Relaxed crystal structures

BiCuTiO4 (P4mm), relaxed in r2SCAN+rVV10:
{"group": "P4mm", "cell": {"a": 3.65, "c": 8.054}, "sites": [["Bi", "1a", 0, 0, 0], ["Cu", "1b", 0.5, 0.5, 0.2966], ["Ti", "1b", 0.5, 0.5, 0.7266], ["O", "1b", 0.5, 0.5, 0.0749], ["O", "1b", 0.5, 0.5, 0.5162], ["O", "2c", 0.5, 0, 0.8121]]}

BiCuTiO4 (Pca21), relaxed in r2SCAN+rVV10:
{"group": "Pca2_1", "cell": {"a": 5.283, "b": 13.478, "c": 5.263}, "sites": [["Cu", "4a", 0.0003, 0, 0], ["Ti", "4a", 0.0074, 0.2276, 0.2491], ["Bi", "4a", 0.528, 0.3919, 0.279], ["O", "4a", 0.0048, 0.0938, 0.2501], ["O", "4a", 0.2493, 0.2647, -0.0061], ["O", "4a", 0.7531, 0.2657, 0.9862], ["O", "4a", 0.9327, 0.434, 0.1948]]}

BiCuTiO4 (Cmme), relaxed in r2SCAN+rVV10:
{"group": "Cmme", "cell": {"a": 5.353, "b": 5.371, "c": 13.289}, "sites": [["Bi", "4g", 0, 0.25, 0.4015], ["Cu", "4c", 0, 0, 0], ["Ti", "4g", 0, 0.25, 0.7721], ["O", "4b", 0.25, 0, 0.5], ["O", "4g", 0, 0.25, 0.9075], ["O", "8l", 0.25, 0, 0.2675]]}

BiCuTiO4 (Cmme), relaxed in r2SCAN+rVV10:
{"group": "Cmme", "cell": {"a": 5.237, "b": 5.249, "c": 13.229}, "sites": [["Bi", "4g", 0, 0.25, 0.3945], ["Cu", "4c", 0, 0, 0], ["Ti", "4g", 0, 0.25, 0.7674], ["O", "4g", 0, 0.25, 0.5704], ["O", "4g", 0, 0.25, 0.904], ["O", "8l", 0.25, 0, 0.27]]}

BiCuTiO4 (Aem2), relaxed in r2SCAN+rVV10:
{"group": "Aem2", "cell": {"a": 35.227, "b": 5.446, "c": 5.566}, "sites": [["Cu", "4a", 0, 0, 0], ["O", "4c", 0.0349, 0.25, -0.0005], ["Cu", "4c", 0.0665, 0.25, 0.2611], ["Cu", "4c", 0.0663, 0.25, 0.7367], ["O", "4c", 0.1018, 0.25, 0.4991], ["Ti", "4c", 0.153, 0.25, 0.514], ["O", "8d", 0.1632, 0.0071, 0.2324], ["Bi", "4c", 0.2088, 0.25, 0.0713], ["O", "4c", 0.2149, 0.25, 0.4639], ["Ti", "4c", 0.2697, 0.25, 0.516], ["O", "8d", 0.2697, 0.011, 0.2203], ["O", "4c", 0.3245, 0.25, 0.4638], ["Bi", "4c", 0.3308, 0.25, 0.0742], ["O", "8d", 0.3773, 0.0093, 0.2313], ["Ti", "4c", 0.3875, 0.25, 0.5132], ["O", "4c", 0.4375, 0.25, 0.4921], ["Bi", "4c", 0.4644, 0.25, 0.0958], ["O", "4b", 0.5, 0, 0.3028]]}

BiCuTiO4 (Pmc21), relaxed in r2SCAN+rVV10:
{"group": "Pmc2_1", "cell": {"a": 3.677, "b": 8.789, "c": 6.081}, "sites": [["Bi", "2a", 0, 0.1842, 0], ["Cu", "2b", 0.5, 0.4851, 0.3154], ["Ti", "2b", 0.5, 0.168, 0.5572], ["O", "2a", 0, 0.1402, 0.6399], ["O", "2b", 0.5, 0.0268, 0.9332], ["O", "2b", 0.5, 0.2801, 0.3125], ["O", "2b", 0.5, 0.3106, 0.8239]]}

BiCuTiO4 (Cc), relaxed in r2SCAN+rVV10:
{"group": "Cc", "cell": {"a": 3.819, "b": 117.844, "c": 3.939, "beta": 90.6}, "sites": [["Cu", "4a", 0.7483, 0.25, 0.2514], ["O", "4a", 0.4985, 0.2398, 0.5012], ["Cu", "4a", 0.25, 0.2294, 0.25], ["Cu", "4a", 0.75, 0.2294, 0.7497], ["O", "4a", 0.0017, 0.219, -0.0017], ["Cu", "4a", 0.745, 0.2094, 0.2634], ["Cu", "4a", 0.2691, 0.2094, 0.7407], ["O", "4a", 0.5147, 0.1987, 0.5098], ["Ti", "4a", 0.5113, 0.1834, 0.5327], ["O", "4a", 0.0174, 0.1801, 0.4791], ["O", "4a", 0.5284, 0.1805, 0.9912], ["Bi", "4a", 0.9782, 0.1666, 0.0936], ["O", "4a", 0.5243, 0.1647, 0.446], ["Ti", "4a", 0.5046, 0.1483, 0.5191], ["O", "4a", 0.0153, 0.1483, 0.4345], ["O", "4a", 0.5247, 0.1483, 0.9671], ["O", "4a", 0.5251, 0.1319, 0.4464], ["Bi", "4a", 0.9727, 0.1299, 0.0962], ["O", "4a", 0.0183, 0.1162, 0.4778], ["O", "4a", 0.5338, 0.1158, 0.9947], ["Ti", "4a", 0.5108, 0.1128, 0.5313], ["O", "4a", 0.5189, 0.0979, 0.5004], ["Bi", "4a", 0.9532, 0.0898, 0.1218], ["O", "4a", 0.9813, 0.0794, 0.5751], ["O", "4a", 0.4814, 0.0791, 0.075], ["Bi", "4a", 0.4536, 0.0686, 0.6209], ["O", "4a", 0.0189, 0.0606, 1.0035], ["Ti", "4a", 1.0098, 0.0457, 0.0339], ["O", "4a", 0.5114, 0.0421, 0.9787], ["O", "4a", 0.0144, 0.0428, 0.4937], ["Bi", "4a", 0.5029, 0.0284, 0.6086], ["O", "4a", 0.0121, 0.0261, 0.9266], ["O", "4a", 0.5115, 0.0118, 0.9497], ["Ti", "4a", 1.0026, 0.0096, -0.006], ["O", "4a", 0.0106, 0.0073, 0.4627]]}

BiCuTiO4 (P21), relaxed in r2SCAN+rVV10:
{"group": "P2_1", "cell": {"a": 5.569, "b": 5.185, "c": 6.559, "beta": 106.28}, "sites": [["Ti", "2a", 0.2492, 0, -0.0285], ["O", "2a", 0.4879, 0.3135, 0.0847], ["O", "2a", 0.0213, 0.2578, 0.0823], ["O", "2a", 0.3393, 0.8653, 0.2638], ["O", "2a", 0.0897, 0.1231, 0.6826], ["Bi", "2a", 0.3103, 0.4533, 0.3282], ["Cu", "2a", 0.1387, -0.0313, 0.4423]]}

BiCuTiO4 (P3), relaxed in r2SCAN+rVV10:
{"group": "P3", "cell": {"a": 5.576, "c": 10}, "sites": [["Cu", "3d", 0.4993, 0.002, 0], ["O", "3d", 0.5754, -0.0004, 0.1775], ["Ti", "1c", "2/3", "1/3", 0.2603], ["Bi", "1b", "1/3", "2/3", 0.3198], ["O", "3d", 0.7658, 0.6526, 0.4002], ["Ti", "1a", 0, 0, 0.4782], ["Bi", "1c", "2/3", "1/3", 0.5917], ["O", "3d", 0.2292, 0.3127, 0.6178], ["Ti", "1b", "1/3", "2/3", 0.7255], ["Bi", "1a", 0, 0, 0.7944], ["O", "3d", 0.4156, -0.0093, 0.823]]}

BiCuTiO4 (Pc), relaxed in r2SCAN+rVV10:
{"group": "Pc", "cell": {"a": 24.788, "b": 5.4, "c": 5.45, "beta": 96.21}, "sites": [["Cu", "2a", 0, -0.0229, 0], ["Cu", "2a", 0.0007, 0.4964, -0.0008], ["O", "2a", 0.0483, 0.235, 0.0225], ["Cu", "2a", 0.0957, 0.2532, 0.3056], ["Cu", "2a", 0.0956, 0.2528, 0.7853], ["O", "2a", 0.1465, 0.2831, 0.5707], ["Ti", "2a", 0.2196, 0.2456, 0.6089], ["O", "2a", 0.2411, 0.5249, 0.3726], ["O", "2a", 0.2263, 0.0424, 0.3016], ["Bi", "2a", 0.301, 0.2492, 0.194], ["O", "2a", 0.3097, 0.1832, 0.6095], ["Ti", "2a", 0.3883, 0.2487, 0.6969], ["O", "2a", 0.3764, 0.527, 0.4365], ["O", "2a", 0.3978, 0.0376, 0.3844], ["O", "2a", 0.466, 0.3117, 0.6875], ["Bi", "2a", 0.4781, 0.2523, 0.2826], ["O", "2a", 0.5525, 0.4639, 0.472], ["O", "2a", 0.5366, -0.0173, 0.5143], ["Ti", "2a", 0.5604, 0.251, 0.776], ["O", "2a", 0.6307, 0.1958, 0.8038], ["Bi", "2a", 0.6729, 0.2096, 0.3855], ["O", "2a", 0.7209, 0.962, 0.6303], ["O", "2a", 0.7451, 0.4157, 0.5274], ["Bi", "2a", 0.7848, 0.2634, 0.882], ["O", "2a", 0.8585, 0.0029, 0.6889], ["O", "2a", 0.8518, 0.5026, 0.7016], ["Ti", "2a", 0.8759, 0.2438, 0.438], ["O", "2a", 0.9482, 0.2643, 0.4746]]}

BiCuTiO4 (Pca21), relaxed in r2SCAN+rVV10:
{"group": "Pca2_1", "cell": {"a": 5.521, "b": 13.502, "c": 5.486}, "sites": [["Cu", "4a", 0.3441, -0.0047, 0.501], ["O", "4a", 0.5861, 0.0894, 0.5021], ["Ti", "4a", 0.4367, 0.2074, 0.567], ["O", "4a", 0.3428, 0.2179, 0.8873], ["O", "4a", 0.8919, 0.314, 0.9909], ["Bi", "4a", 0.5348, 0.405, 0.0988], ["O", "4a", 0.2296, 0.5036, 0.8226]]}

BiCuTiO4 (Pc), relaxed in r2SCAN+rVV10:
{"group": "Pn", "cell": {"a": 3.824, "b": 35.214, "c": 3.977, "beta": 90.9}, "sites": [["Cu", "2a", 0.25, 0, 0.25], ["O", "2a", 0.0005, 0.0347, 0.9996], ["Cu", "2a", 0.7445, 0.0664, 0.266], ["Cu", "2a", 0.2694, 0.0662, 0.7422], ["O", "2a", 0.5162, 0.1016, 0.5133], ["Ti", "2a", 0.512, 0.1529, 0.5397], ["O", "2a", 0.0178, 0.1636, 0.4819], ["O", "2a", 0.5285, 0.1626, 0.9928], ["Bi", "2a", 0.9775, 0.2086, 0.0993], ["O", "2a", 0.5248, 0.2149, 0.4473], ["Ti", "2a", 0.505, 0.2697, 0.5247], ["O", "2a", 0.0155, 0.2697, 0.4371], ["O", "2a", 0.5244, 0.2697, 0.9681], ["O", "2a", 0.5255, 0.3244, 0.4477], ["Bi", "2a", 0.9726, 0.3309, 0.102], ["O", "2a", 0.0186, 0.3766, 0.4809], ["O", "2a", 0.5336, 0.3778, 0.9967], ["Ti", "2a", 0.5116, 0.3875, 0.5388], ["O", "2a", 0.52, 0.4374, 0.5035], ["Bi", "2a", 0.9531, 0.4645, 0.1378], ["O", "2a", 0.9827, 0.4994, 0.5852]]}

BiCuTiO4 (P21/c), relaxed in r2SCAN+rVV10:
{"group": "P2_1/c", "cell": {"a": 22.902, "b": 5.444, "c": 5.385, "beta": 93.9}, "sites": [["Bi", "4e", 0.0552, 0.0217, 0.2713], ["Bi", "4e", 0.2616, 0.5102, 0.8513], ["Cu", "4e", 0.4193, 0.5304, 0.91], ["Cu", "4e", 0.5003, 0.2081, 0.2438], ["Ti", "4e", 0.1727, 0.0031, 0.7868], ["Ti", "4e", 0.3605, 0.0098, 0.8524], ["O", "4e", 0.0012, 0.7503, 0.0009], ["O", "4e", 0.0968, 0.0541, 0.7643], ["O", "4e", 0.1815, 0.7216, -0.0023], ["O", "4e", 0.1977, 0.238, 0.0436], ["O", "4e", 0.2768, 0.5643, 0.2766], ["O", "4e", 0.3467, 0.1978, 0.5131], ["O", "4e", 0.3695, 0.6746, 0.6407], ["O", "4e", 0.4443, 0.0454, 0.7688]]}
